Relaxed structures from a DFT study of interstitial O in a stack of amorphous HfO2 between TaN(001) electrodes with 4.8 more O per nm²

They can include metastable forms and reference structures, such as a clean host or a free molecule. Learned potentials proposed many of the starting structures, and made any amorphous part.

A periodic cell (Hf57N65O127Ta65), relaxed in r2SCAN:
314
Lattice="11.2093 0 0 0 11.2093 0 -0.2153 0.2225 28.7962" pbc="T T T"
Ta 3.683 1.1 0.022
N 5.845 1.324 0.041
Ta 7.919 1.922 0.04
Ta 1.091 2.739 0.006
Ta 9.798 4.295 0.024
Ta 7.086 6.261 0.024
Ta 1.937 9.759 0.037
Ta 5.53 3.582 0.065
N 0.635 4.892 0.143
N 10.994 9.208 0.138
N 4.139 10.123 0.109
N 8.345 10.79 0.072
N 3.28 3.191 0.158
N 5.014 5.726 0.154
N 9.253 6.614 0.219
N 2.33 7.641 0.24
N 6.814 8.36 0.189
N 2.824 5.42 1.516
Ta 10.177 2.377 1.934
Ta 1.555 0.53 1.957
Ta 7.576 3.908 2.038
N 0.208 7.063 1.988
N 6.2 10.403 2
N 3.651 1.183 2.139
N 4.546 7.954 2.071
N 8.918 8.773 2.136
N 10.496 0.101 2.22
N 7.065 6.077 2.242
Ta 8.263 10.835 2.225
Ta 5.86 1.343 2.306
N 8.039 1.78 2.328
N 1.154 2.791 2.263
Ta 3.2 3.457 2.268
N 5.4 3.563 2.268
N 9.76 4.512 2.303
Ta 0.837 5.006 2.309
Ta 2.414 7.358 2.348
Ta 11.133 9.201 2.313
N 2.045 9.566 2.313
Ta 4.122 10.183 2.279
Ta 4.81 5.739 2.366
Ta 9.238 6.641 2.368
Ta 6.744 8.305 2.36
N 10.163 2.356 3.978
N 1.67 0.572 4.087
Ta 3.845 0.931 4.29
Ta 0.303 7.04 4.261
Ta 6.233 10.6 4.334
Ta 10.624 0.203 4.361
Ta 5.361 3.624 4.42
N 7.582 4.025 4.36
Ta 7.257 6.314 4.397
Ta 4.535 7.823 4.35
Ta 8.791 8.59 4.447
N 8.456 10.862 4.399
Ta 1.099 2.734 4.457
N 3.278 3.104 4.508
Ta 2.861 5.349 4.483
N 9.454 6.446 4.539
N 10.886 9.125 4.497
N 5.992 1.554 4.587
N 0.653 4.91 4.56
N 2.383 7.564 4.642
N 6.599 8.436 4.628
Ta 1.812 9.73 4.578
N 4.058 9.966 4.573
Ta 8.204 1.871 4.652
Ta 9.76 4.319 4.737
N 5.081 5.752 4.662
O 0.224 1.46 5.717
N 3.602 0.975 6.536
N 6.398 10.562 6.534
Ta 7.762 3.978 6.597
N 7.166 6.178 6.629
N 0.199 7.077 6.649
N 4.452 7.911 6.618
N 8.847 8.818 6.637
Ta 11.001 9.447 6.618
Ta 8.645 10.957 6.614
Ta 2.986 3.045 6.717
N 5.406 3.575 6.658
Ta 0.678 4.664 6.728
N 2.811 5.311 6.747
Ta 9.305 6.764 6.7
Ta 5.709 1.374 6.842
N 7.897 1.812 6.756
Ta 6.587 8.408 6.838
N 2.026 9.728 6.759
Ta 10.146 2.376 6.927
Ta 2.278 7.543 6.901
Ta 4.213 10.105 6.853
Ta 1.504 0.651 6.99
Ta 5.025 5.774 6.955
N 9.783 4.6 7.065
N 10.529 0.207 7.458
N 1.008 2.757 7.621
N 3.335 3.132 8.813
N 7.618 4.123 8.803
N 9.258 6.814 8.826
Ta 6.3 10.355 8.81
N 8.39 10.81 8.78
Ta 3.818 0.967 8.866
Ta 7.948 2.103 8.863
Ta 5.359 3.681 8.919
Ta 7.115 6.182 8.882
N 1.59 0.511 9.001
N 5.921 1.448 9.025
N 9.949 2.412 8.97
N 0.658 4.991 9.029
Ta 2.802 5.259 9.03
Ta 0.419 7.175 8.966
Ta 4.647 7.838 8.955
N 10.974 9.148 8.998
Ta 2.016 9.502 8.979
N 2.573 7.378 9.099
N 6.84 8.301 9.069
N 4.119 9.95 9.106
N 4.936 5.729 9.259
Ta 9.828 4.597 9.403
Ta 10.44 11.055 9.412
Ta 0.727 2.503 9.668
Ta 8.736 8.696 9.7
O 7.882 2.242 10.841
O 6.219 10.483 10.823
O 10.987 1 10.891
O 5.159 3.558 10.888
O 7.156 5.873 10.876
O 4.055 0.83 10.97
O 2.72 4.98 10.973
O 0.711 7.171 11.043
O 2.242 9.587 11.012
O 9.39 10.223 10.974
O 10.784 3.549 11.053
O 9.772 5.616 11.058
O 4.705 7.863 11.085
O 1.858 2.282 11.266
Hf 6.074 1.257 11.388
O 8.436 8.089 11.488
Hf 5.27 5.897 11.565
Hf 4.275 9.933 11.63
Hf 0.703 5.25 11.965
Hf 3.48 3.091 12.283
Hf 8.62 6.275 12.549
Hf 1.354 8.5 12.541
Hf 0.853 0.924 12.622
Hf 8.91 2.575 12.582
O 0.227 10.204 12.725
O 7.638 0.993 12.884
Hf 9.337 9.58 12.889
O 5.309 2.356 13.034
O 7.96 4.298 12.996
O 4.367 4.882 13.082
O 6.509 6.599 13.108
O 5.319 10.96 13.057
O 10.332 7.88 13.213
O 1.879 4.063 13.258
O 3.221 9.163 13.308
O 2.667 1.327 13.414
O 1.638 6.573 13.375
O 10.604 1.936 13.483
O 10.527 5.347 13.502
O 7.73 8.967 14.17
Hf 6.101 1.056 14.321
Hf 3.015 5.211 14.581
O 9.543 10.759 14.552
O 8.506 2.569 14.723
O 4.28 6.97 14.682
O 8.479 6.256 14.82
Hf 6.316 7.559 14.833
O 1.203 8.58 14.828
Hf 11.094 6.741 14.884
Hf 7.464 4.325 15.012
O 0.719 0.466 15.136
O 3.403 3.202 15.144
Hf 2.616 1.186 15.411
Hf 3.295 8.561 15.359
Hf 9.998 1.435 15.539
O 4.537 0.664 15.594
O 5.205 9.217 15.704
O 7.129 0.161 15.821
O 6.169 3.014 15.892
O 1.641 6.183 15.866
O 10.047 8.331 15.905
Hf 8.375 9.764 16.002
O 6.322 5.87 16.074
Hf 0.377 9.855 16.132
O -0.074 2.886 16.315
O 2.562 10.321 16.46
O 7.375 8.074 16.674
O 3.764 5.147 16.769
O 10.543 5.737 16.775
O 8.415 4.338 16.855
Hf 8.631 6.478 16.918
Hf 4.378 3.24 16.966
O 9.922 10.821 16.951
Hf 5.519 10.754 17.079
O 2.734 2.026 17.241
O 3.508 7.675 17.261
O 9.021 1.831 17.492
Hf 10.364 3.904 17.761
Hf 2.134 6.206 17.849
O 5.444 1.57 17.853
Hf 5.268 6.407 17.854
O 0.853 8.922 17.876
O 7.241 10.177 17.953
O 0.874 0.534 18.053
Hf 7.272 2.72 18.058
O 5.763 4.27 18.381
O 9.441 7.611 18.405
O 1.286 4.348 18.474
O 7.342 6.302 18.65
Hf 2.303 10.335 18.682
O 4.453 10.599 18.819
Hf 10.191 0.348 18.88
Hf 1.727 2.317 18.957
O 5.6 8.089 19.107
Hf 7.638 8.515 19.119
O 10.909 2.401 19.188
O 3.682 3.089 19.224
O 3.768 5.928 19.166
O 8.535 3.697 19.328
O 1.001 6.803 19.481
Hf 10.902 8.406 19.546
O 9.32 9.82 19.553
Hf 4.722 1.333 19.841
O 6.81 1.636 19.797
O 2.683 0.816 19.971
O 0.599 10.253 20.028
O 10.34 4.995 20.239
O 2.827 9.043 20.152
O 9.188 1.175 20.438
Hf 4.564 4.505 20.372
Hf 8.234 5.425 20.392
O 8.455 7.384 20.767
Hf 4.795 9.109 20.77
Hf 10.038 2.939 21.005
Hf 1.124 5.393 21.008
O 7.011 9.472 20.973
O 6.372 4.94 21.222
Hf 7.485 0.373 21.285
O 1.011 3.205 21.284
O 5.304 11.296 21.364
O 4.899 2.745 21.488
O 3.112 4.999 21.631
O 10.932 8.458 21.675
O 4.771 7.443 21.794
Hf 1.648 9.608 21.849
O 8.619 4.184 22.097
O 1.913 7.176 22.073
Hf 8.634 8.632 22.361
O 3.565 9.952 22.383
O 8.941 10.642 22.41
O 0.896 11.313 22.599
O 7.237 1.707 22.699
O 10.391 1.929 22.679
O 0.112 5.368 22.703
Hf 6.328 3.531 22.83
Hf 3.714 6.427 23.107
O 9.38 6.909 23.147
Hf 4.402 0.307 23.336
Hf 1.08 2.402 23.295
Hf 0.323 7.364 23.443
Hf 10.39 11.147 23.716
O 4.841 4.748 23.84
Hf 9.446 4.913 23.843
O 1.488 9.026 23.944
O 2.837 1.455 23.97
O 7.43 8.439 23.981
O 6.203 10.854 23.986
O 10.069 9.082 24.165
O 5.306 2.167 24.308
O 2.154 3.872 24.288
O 7.599 3.514 24.516
O 4.551 7.975 24.497
O 10.807 3.574 24.587
O 2.153 6.627 24.575
O 9.051 1.025 24.769
O 0.495 1.146 24.976
Hf 7.115 1.351 25.014
O 8.082 5.873 24.965
O 10.706 6.279 25.047
O 3.713 10.459 25.014
Hf 8.977 7.676 25.286
Hf 6.068 9.28 25.265
Hf 3.93 3.427 25.35
Hf 2.837 8.448 25.461
Hf 1.012 4.934 25.645
Hf 2.232 0.434 25.845
Hf 10.085 2.253 26.243
Hf 7.384 4.526 26.373
O 7.846 8.958 26.495
O 6.37 11.191 26.477
O 2.885 4.753 26.566
O 3.467 1.741 26.661
O 7.819 2.281 26.735
O 5.414 3.834 26.741
O 9.439 4.365 26.724
O 0.703 3.21 26.809
O 1.891 9.831 26.758
O 10.291 0.292 26.865
O 6.795 6.421 26.953
O 1.063 6.577 27.028
O 3.542 7.285 27.045
O 10.035 7.999 27.019
O 5.109 9.147 27.051
Ta 2.622 5.878 28.244
Ta 8.697 8.916 28.335
Ta 6.03 10.607 28.309
N 1.409 0.905 28.374
N 9.883 2.402 28.473
N 7.429 4.348 28.608
Ta -0.027 7.291 28.552
Ta 4.382 8.144 28.649
Ta 10.527 0.34 28.727

A periodic cell (Hf57N65O127Ta65), relaxed in r2SCAN:
314
Lattice="11.2093 0 0 0 11.2093 0 -0.2153 0.2225 28.7962" pbc="T T T"
Ta 10.634 0.145 0.026
N 5.818 1.273 0.039
Ta 1.177 2.7 0.046
Ta 9.72 4.284 0.041
Ta 7.092 6.339 0.002
N 8.32 10.851 0.045
Ta 3.587 1.072 0.063
Ta 7.972 1.844 0.091
N 3.226 3.189 0.145
Ta 5.449 3.529 0.072
N 5.021 5.734 0.126
N 9.262 6.521 0.121
N 6.715 8.394 0.148
Ta 1.994 9.761 0.099
N 0.518 4.805 0.165
N 11.083 9.231 0.153
N 4.155 10.153 0.188
N 2.323 7.64 0.251
N 2.856 5.442 1.533
N 8.87 8.695 1.554
Ta 9.928 2.296 2.043
Ta 7.449 3.833 2.046
N 0.154 6.997 1.977
Ta 1.58 0.536 2.085
N 7.062 6.06 2.143
N 4.549 7.992 2.085
N 3.663 1.221 2.199
Ta 5.851 1.395 2.205
N 0.987 2.71 2.211
N 5.275 3.575 2.243
N 9.534 4.474 2.183
Ta 0.882 4.992 2.211
N 6.259 10.448 2.204
N 10.553 0.09 2.339
Ta 3.147 3.466 2.331
Ta 4.856 5.787 2.276
Ta 9.158 6.725 2.318
Ta 6.834 8.326 2.324
N 1.845 9.53 2.286
Ta 8.424 10.647 2.293
N 7.931 1.657 2.389
Ta 2.363 7.368 2.383
Ta 10.838 9.085 2.383
Ta 4.056 10.17 2.381
N 0.154 4.919 4.048
N 10.035 2.227 4.284
N 7.452 4.042 4.341
Ta 6.933 6.21 4.281
Ta 0.17 7.076 4.272
Ta 4.491 7.782 4.328
N 1.459 0.572 4.416
Ta 3.705 0.848 4.393
N 5.745 1.552 4.432
Ta 0.999 2.778 4.414
N 3.272 2.992 4.434
Ta 5.304 3.783 4.371
Ta 2.055 9.669 4.418
Ta 6.084 10.52 4.423
N 8.243 10.924 4.413
N 9.134 6.526 4.507
Ta 8.85 8.76 4.451
Ta 10.449 0.127 4.595
Ta 7.88 1.856 4.633
Ta 9.592 4.332 4.593
Ta 2.887 5.335 4.584
N 6.623 8.368 4.621
N 11.087 9.253 4.618
N 2.332 7.481 4.692
N 4.104 9.883 4.708
N 4.889 5.814 4.942
O 1.552 4.195 5.686
N 3.653 1.062 6.627
Ta 10.29 2.388 6.586
N 5.199 3.642 6.63
N 7.21 6.169 6.604
N 0.176 6.848 6.568
N 6.236 10.57 6.595
Ta 8.474 10.833 6.607
Ta 1.408 0.858 6.669
Ta 5.944 1.588 6.659
N 8.194 1.803 6.72
Ta 2.996 3.178 6.721
Ta 7.471 3.934 6.662
Ta 9.303 6.705 6.738
N 4.417 7.914 6.7
N 8.87 8.771 6.665
N 1.942 9.746 6.723
N 9.701 4.497 6.776
Ta 11.129 9.036 6.808
N 10.593 0.092 6.908
Ta 2.212 7.447 6.902
Ta 6.605 8.352 6.86
Ta 4.084 10.05 6.966
N 2.913 5.449 7.058
Ta 5.066 5.837 7.057
Ta 0.578 4.87 7.405
N 1.01 2.776 7.569
N 8.382 10.839 8.731
N 1.616 0.587 8.849
Ta 7.961 2.081 8.775
N 9.99 2.249 8.772
N 3.373 3.16 8.801
N 7.685 4.118 8.839
N 9.262 6.805 8.849
Ta 6.265 10.393 8.814
Ta 3.748 0.899 8.898
N 5.884 1.476 8.897
Ta 5.442 3.731 8.883
Ta 7.147 6.188 8.922
N 10.956 9.209 8.929
Ta 0.337 7.154 9.01
N 2.546 7.522 9.013
Ta 4.618 7.87 9.034
Ta 2.119 9.762 9.014
N 6.924 8.357 9.06
Ta 2.962 5.229 9.2
N 4.202 9.965 9.235
Ta 10.382 11.176 9.169
N 5.035 5.803 9.34
Ta 9.838 4.57 9.375
Ta 0.678 2.551 9.623
N 0.926 4.868 9.566
Ta 8.824 8.758 9.695
O 11.117 0.92 10.712
O 7.946 2.169 10.749
O 6.272 10.598 10.809
O 4.054 0.884 10.943
O 5.263 3.49 10.883
O 7.2 5.913 10.902
O 9.491 10.289 10.886
O 2.26 9.771 11.043
O 10.5 3.381 11.051
O 3.107 5.148 11.149
O 9.905 5.679 11.058
O 0.786 7.271 11.059
O 4.734 7.905 11.145
O 1.825 2.429 11.228
Hf 6.099 1.379 11.367
O 8.48 8.15 11.464
Hf 5.287 5.901 11.634
Hf 4.333 9.972 11.671
Hf 0.743 5.314 11.912
Hf 3.514 3.126 12.28
Hf 0.889 0.926 12.497
Hf 8.978 2.658 12.468
Hf 8.691 6.308 12.518
Hf 1.389 8.561 12.551
O 0.226 10.232 12.719
Hf 9.376 9.621 12.817
O 7.618 1.119 12.852
O 7.993 4.34 12.94
O 5.267 2.346 13.047
O 6.559 6.617 13.128
O 5.357 10.963 13.08
O 1.931 4.119 13.224
O 4.513 4.823 13.21
O 10.352 7.911 13.201
O 3.254 9.185 13.316
O 2.656 1.34 13.361
O 10.634 1.884 13.392
O 1.659 6.608 13.358
O 10.581 5.367 13.461
O 7.759 8.962 14.139
Hf 6.142 1.086 14.31
O 9.47 10.824 14.448
Hf 3.054 5.226 14.578
O 8.583 2.643 14.685
O 4.308 6.985 14.657
O 8.548 6.252 14.809
Hf 6.343 7.58 14.833
O 1.23 8.623 14.813
Hf -0.082 6.768 14.854
Hf 7.494 4.347 14.963
O 0.738 0.442 15.148
O 3.358 3.194 15.155
Hf 2.626 1.185 15.371
Hf 10.025 1.425 15.429
Hf 3.31 8.547 15.373
O 4.552 0.696 15.586
O 5.224 9.225 15.701
O 7.145 0.175 15.809
O 6.185 3.039 15.861
O 1.696 6.259 15.858
O 10.092 8.368 15.889
Hf 8.405 9.776 15.935
O 6.368 5.898 16.075
Hf 0.434 9.849 16.185
O -0.048 2.86 16.269
O 2.597 10.31 16.486
O 10.586 5.741 16.732
O 7.43 8.095 16.67
O 8.437 4.343 16.84
O 3.792 5.138 16.756
O 9.945 10.857 16.841
Hf 4.379 3.218 16.943
Hf 8.663 6.476 16.903
Hf 5.542 10.766 17.058
O 2.734 1.975 17.24
O 3.573 7.662 17.267
O 9.019 1.829 17.475
Hf 10.414 3.905 17.686
O 5.475 1.588 17.84
Hf 2.16 6.215 17.856
Hf 5.304 6.395 17.854
O 0.916 8.865 17.894
O 7.273 10.205 17.944
Hf 7.282 2.767 18.048
O 0.844 0.464 18.124
O 1.302 4.335 18.408
O 5.776 4.273 18.375
O 9.49 7.589 18.394
O 7.381 6.296 18.641
Hf 2.353 10.29 18.723
Hf 10.098 0.447 18.752
O 4.498 10.613 18.81
Hf 1.739 2.292 18.946
O 5.662 8.076 19.108
Hf 7.697 8.529 19.072
O 10.919 2.431 19.157
O 3.693 3.083 19.214
O 3.791 5.918 19.167
O 8.569 3.721 19.322
O 1.036 6.782 19.514
O 9.41 9.855 19.464
Hf 10.932 8.4 19.577
Hf 4.748 1.325 19.818
O 6.827 1.672 19.798
O 2.712 0.81 19.97
O 0.762 10.111 20.109
O 2.957 8.984 20.15
O 10.356 5.015 20.317
O 9.202 1.188 20.418
Hf 4.564 4.497 20.377
Hf 8.252 5.433 20.395
O 8.498 7.399 20.744
Hf 4.878 9.068 20.781
O 7.079 9.485 20.939
Hf 10.055 2.948 20.991
Hf 1.126 5.403 21.055
O 6.382 4.921 21.219
Hf 7.515 0.381 21.269
O 1.022 3.213 21.285
O 5.348 11.287 21.341
O 4.896 2.73 21.506
O 3.118 5.012 21.644
O 10.928 8.421 21.713
O 4.826 7.403 21.817
Hf 1.728 9.526 21.866
O 8.62 4.165 22.111
O 1.939 7.229 22.127
Hf 8.649 8.62 22.358
O 3.635 9.924 22.388
O 8.968 10.634 22.386
O 0.926 11.257 22.614
O 7.245 1.697 22.702
O 10.414 1.914 22.663
Hf 6.338 3.515 22.829
O 0.155 5.378 22.77
Hf 3.737 6.423 23.132
O 9.374 6.887 23.162
Hf 4.473 0.316 23.286
Hf 1.092 2.367 23.28
Hf 0.316 7.379 23.505
Hf 10.414 11.116 23.691
O 2.864 1.423 23.916
O 4.836 4.719 23.863
Hf 9.451 4.905 23.851
O 7.401 8.414 23.937
O 1.494 9.037 24.031
O 6.256 10.848 23.973
O 10.05 9.065 24.174
O 5.313 2.138 24.326
O 2.141 3.825 24.309
O 7.588 3.468 24.543
O 4.555 7.924 24.5
O 10.792 3.555 24.624
O 2.15 6.612 24.613
O 9.081 0.999 24.773
O 0.505 1.123 24.973
Hf 7.145 1.337 25.02
O 8.066 5.829 24.963
O 3.784 10.435 24.964
O 10.688 6.262 25.084
Hf 6.047 9.274 25.247
Hf 3.927 3.4 25.345
Hf 8.92 7.659 25.289
Hf 2.873 8.436 25.489
Hf 2.272 0.371 25.726
Hf 1.009 4.917 25.657
Hf 10.085 2.248 26.253
Hf 7.353 4.488 26.386
O 7.747 8.922 26.438
O 6.339 11.186 26.472
O 2.883 4.728 26.574
O 3.371 1.676 26.686
O 5.401 3.765 26.737
O 7.887 2.225 26.769
O 9.4 4.352 26.772
O 1.951 9.858 26.804
O 10.29 0.345 26.941
O 0.7 3.18 26.866
O 6.777 6.37 26.935
O 3.518 7.238 27.041
O 10.043 8.079 26.974
O 4.977 9.172 27.015
O 1.024 6.517 27.087
Ta 2.629 5.878 28.252
Ta 8.757 9.015 28.292
Ta 5.992 10.609 28.278
N 1.295 0.85 28.577
N 9.963 2.467 28.606
N 7.357 4.288 28.647
Ta -0.087 7.317 28.561
Ta 4.33 8.148 28.643

A periodic cell (Hf57N65O127Ta65), relaxed in r2SCAN:
314
Lattice="11.2093 0 0 0 11.2093 0 -0.2153 0.2225 28.7962" pbc="T T T"
Ta 10.712 0.121 0.016
Ta 3.604 1.089 0.042
Ta 1.084 2.755 0.041
Ta 7.048 6.257 0.043
N 5.795 1.296 0.059
Ta 7.834 1.913 0.059
N 3.251 3.21 0.141
Ta 5.483 3.547 0.062
Ta 9.686 4.278 0.115
Ta 1.918 9.719 0.098
N 4.099 10.145 0.15
N 8.335 10.778 0.084
N 0.549 4.902 0.197
N 4.967 5.697 0.179
N 9.228 6.571 0.223
N 6.775 8.349 0.196
N 10.991 9.2 0.189
N 2.267 7.592 0.283
N 2.752 5.391 1.576
N 6.175 10.412 2.028
Ta 1.537 0.463 2.067
N 3.639 1.224 2.143
Ta 10.083 2.429 2.122
N 1.122 2.658 2.111
Ta 7.567 3.934 2.063
N 0.14 7.056 2.138
N 4.509 7.963 2.113
N 8.941 8.726 2.056
N 8.027 1.715 2.23
N 6.96 6.078 2.237
Ta 8.264 10.707 2.239
N 10.492 0.139 2.302
Ta 5.849 1.367 2.338
Ta 3.184 3.442 2.281
N 5.377 3.572 2.303
Ta 0.71 4.936 2.305
Ta 6.738 8.318 2.345
N 2.048 9.475 2.317
Ta 4.066 10.221 2.316
N 9.693 4.563 2.402
Ta 4.755 5.73 2.405
Ta 9.118 6.638 2.37
Ta 2.363 7.304 2.408
Ta 11.125 9.259 2.363
Ta 1.104 2.915 4.148
Ta 3.623 0.879 4.293
N 10.064 2.294 4.299
N 7.432 3.998 4.316
N 1.482 0.671 4.374
Ta 7.875 1.835 4.411
Ta 7.207 6.24 4.401
Ta 0.396 6.977 4.398
Ta 4.513 7.782 4.354
Ta 8.667 8.686 4.354
Ta 6.226 10.633 4.351
N 8.432 10.88 4.381
Ta 5.22 3.664 4.5
N 9.413 6.65 4.543
N 10.852 9.053 4.489
Ta 1.799 9.721 4.512
Ta 10.602 0.079 4.583
N 5.66 1.538 4.604
N 3.152 3.088 4.584
Ta 9.596 4.494 4.646
Ta 2.768 5.33 4.587
N 6.548 8.41 4.62
N 4.058 9.976 4.591
N 5.017 5.762 4.708
N 2.428 7.587 4.685
N 0.574 4.898 4.75
O 0.612 2.636 6.054
Ta 9.855 2.384 6.54
N 6.309 10.576 6.531
N 3.53 0.967 6.553
N 7.761 1.781 6.578
Ta 7.708 4.027 6.591
N 7.168 6.228 6.634
N 4.453 7.949 6.615
N 8.794 8.76 6.579
Ta 10.958 9.341 6.624
Ta 8.569 10.887 6.569
N 5.532 3.693 6.699
Ta 9.34 6.667 6.715
N 0.223 7.067 6.678
N 1.931 9.816 6.706
Ta 5.667 1.434 6.827
N 2.874 5.33 6.79
Ta 6.583 8.421 6.847
Ta 4.14 10.079 6.831
N 10.676 0.305 6.887
Ta 3.437 3.107 6.939
Ta 2.299 7.578 6.928
Ta 1.49 0.946 6.988
Ta 0.847 4.532 7.016
N 9.885 4.567 6.979
Ta 5.02 5.873 7.002
N 1.55 2.848 7.959
Ta 8.025 2.074 8.725
N 10.04 2.328 8.725
N 8.372 10.906 8.691
N 7.765 4.193 8.799
N 9.326 6.837 8.824
Ta 6.28 10.418 8.789
N 1.687 0.511 8.925
Ta 3.864 1.041 8.893
Ta 7.184 6.277 8.884
N 10.934 9.259 8.889
Ta 2.055 9.556 8.942
N 5.971 1.512 9.018
N 3.652 3.258 9.013
Ta 5.566 3.775 8.975
Ta 2.801 5.346 9.043
Ta 0.426 7.269 8.957
Ta 4.697 7.883 8.99
N 0.65 5.104 9.077
N 2.605 7.43 9.13
N 6.905 8.39 9.056
N 4.138 10.019 9.104
Ta 10.329 11.17 9.137
N 5.006 5.785 9.293
Ta 9.815 4.546 9.359
Ta 0.674 2.401 9.645
Ta 8.81 8.729 9.676
O 11.056 0.843 10.735
O 8.017 2.204 10.735
O 6.241 10.592 10.799
O 7.221 5.954 10.866
O 9.43 10.254 10.871
O 4.087 0.958 10.979
O 10.646 3.449 10.979
O 5.407 3.652 10.958
O 2.731 4.984 10.998
O 9.814 5.591 11.03
O 0.717 7.216 11.034
O 2.255 9.688 11.015
O 4.762 7.923 11.101
Hf 6.134 1.386 11.342
O 1.789 2.311 11.253
O 8.49 8.108 11.448
Hf 5.337 5.901 11.575
Hf 4.306 9.975 11.622
Hf 0.723 5.266 11.92
Hf 3.469 3.112 12.191
Hf 0.876 0.859 12.524
Hf 8.964 2.656 12.489
Hf 8.673 6.291 12.527
Hf 1.396 8.514 12.524
O 0.209 10.157 12.707
Hf 9.365 9.578 12.799
O 7.589 1.171 12.865
O 7.956 4.328 12.944
O 5.22 2.35 13.024
O 4.377 4.881 13.069
O 6.55 6.587 13.118
O 5.33 10.919 13.078
O 1.895 4.057 13.231
O 10.313 7.851 13.198
O 1.635 6.565 13.341
O 3.245 9.159 13.293
O 2.639 1.319 13.381
O 10.628 1.874 13.369
O 10.553 5.319 13.465
O 7.744 8.937 14.122
Hf 6.048 1.06 14.284
O 9.44 10.817 14.414
Hf 3.023 5.198 14.556
O 8.616 2.664 14.689
O 4.298 6.967 14.669
O 8.532 6.238 14.813
Hf 6.33 7.561 14.83
O 1.225 8.58 14.807
Hf -0.106 6.736 14.852
Hf 7.493 4.33 14.977
O 0.716 0.408 15.107
O 3.35 3.198 15.172
Hf 2.585 1.195 15.386
Hf 10.018 1.404 15.415
Hf 3.314 8.552 15.354
O 4.511 0.695 15.603
O 5.221 9.222 15.699
O 7.116 0.175 15.773
O 1.667 6.198 15.848
O 6.172 3.045 15.869
O 10.078 8.355 15.879
Hf 8.38 9.781 15.91
O 6.362 5.893 16.083
Hf 0.42 9.814 16.17
O -0.04 2.828 16.262
O 2.568 10.302 16.477
O 10.564 5.728 16.727
O 7.423 8.094 16.661
O 3.788 5.139 16.769
O 9.936 10.85 16.817
O 8.426 4.335 16.854
Hf 8.645 6.471 16.91
Hf 4.365 3.218 16.957
Hf 5.537 10.77 17.06
O 2.721 1.974 17.259
O 3.544 7.662 17.257
O 9.007 1.826 17.467
Hf 10.412 3.886 17.668
O 5.469 1.588 17.847
Hf 2.15 6.203 17.844
Hf 5.287 6.397 17.857
O 0.896 8.86 17.892
O 7.273 10.21 17.928
O 0.828 0.462 18.136
Hf 7.27 2.769 18.057
O 1.285 4.325 18.402
O 5.767 4.271 18.389
O 9.478 7.575 18.402
O 7.365 6.298 18.648
Hf 10.078 0.447 18.738
Hf 2.34 10.284 18.722
O 4.487 10.616 18.807
Hf 1.726 2.288 18.968
O 5.652 8.087 19.105
Hf 7.691 8.532 19.073
O 10.902 2.43 19.155
O 3.682 3.082 19.228
O 3.78 5.92 19.173
O 8.557 3.716 19.335
O 1.028 6.774 19.511
O 9.405 9.851 19.451
Hf 10.923 8.392 19.581
Hf 4.737 1.324 19.829
O 6.819 1.664 19.805
O 2.702 0.801 19.979
O 0.761 10.091 20.114
O 2.958 8.987 20.154
O 10.345 5.017 20.337
O 9.196 1.179 20.42
Hf 4.56 4.5 20.385
Hf 8.244 5.434 20.401
O 8.477 7.404 20.755
Hf 4.873 9.073 20.786
O 7.074 9.491 20.942
Hf 10.046 2.946 20.992
Hf 1.122 5.402 21.059
O 6.376 4.926 21.231
Hf 7.507 0.383 21.279
O 1.017 3.207 21.277
O 5.336 11.286 21.357
O 4.895 2.735 21.509
O 3.117 5.018 21.655
O 10.91 8.418 21.719
O 4.835 7.415 21.832
Hf 1.724 9.52 21.872
O 8.609 4.163 22.12
O 1.933 7.232 22.121
Hf 8.638 8.618 22.377
O 3.627 9.913 22.405
O 8.955 10.63 22.404
O 0.906 11.243 22.619
O 7.235 1.691 22.719
O 10.408 1.91 22.664
Hf 6.335 3.513 22.839
O 0.155 5.376 22.779
Hf 3.745 6.429 23.143
O 9.364 6.889 23.171
Hf 4.461 0.292 23.314
Hf 1.091 2.353 23.282
Hf 0.318 7.378 23.501
Hf 10.401 11.128 23.705
O 2.849 1.389 23.916
O 4.835 4.727 23.871
Hf 9.439 4.909 23.857
O 7.424 8.432 24.006
O 1.502 9.021 24.035
O 6.245 10.838 24.009
O 10.066 9.069 24.193
O 5.303 2.139 24.338
O 2.139 3.805 24.31
O 4.559 7.928 24.538
O 7.584 3.491 24.554
O 10.774 3.562 24.621
O 2.159 6.6 24.608
O 9.062 1.014 24.792
O 0.502 1.132 24.973
Hf 7.119 1.326 25.04
O 8.091 5.852 25.012
O 3.78 10.422 25.01
O 10.691 6.275 25.086
Hf 8.961 7.672 25.316
Hf 6.055 9.274 25.307
Hf 3.921 3.411 25.359
Hf 2.86 8.416 25.517
Hf 1.005 4.918 25.645
Hf 2.259 0.368 25.752
Hf 10.063 2.258 26.267
Hf 7.363 4.516 26.402
O 7.818 8.932 26.526
O 6.342 11.168 26.51
O 2.871 4.724 26.574
O 3.378 1.694 26.675
O 7.834 2.234 26.785
O 5.391 3.782 26.759
O 9.397 4.315 26.811
O 1.913 9.847 26.802
O 10.315 0.357 26.941
O 0.664 3.206 26.858
O 6.734 6.391 26.966
O 1.029 6.518 27.067
O 3.492 7.246 27.098
O 10.031 8.012 27.051
O 5.042 9.128 27.083
Ta 2.592 5.827 28.29
Ta 5.984 10.579 28.347
Ta 8.681 8.898 28.38
N 1.342 0.892 28.563
N 7.344 4.327 28.627
Ta -0.045 7.273 28.578
N 9.866 2.394 28.67
Ta 4.336 8.112 28.706
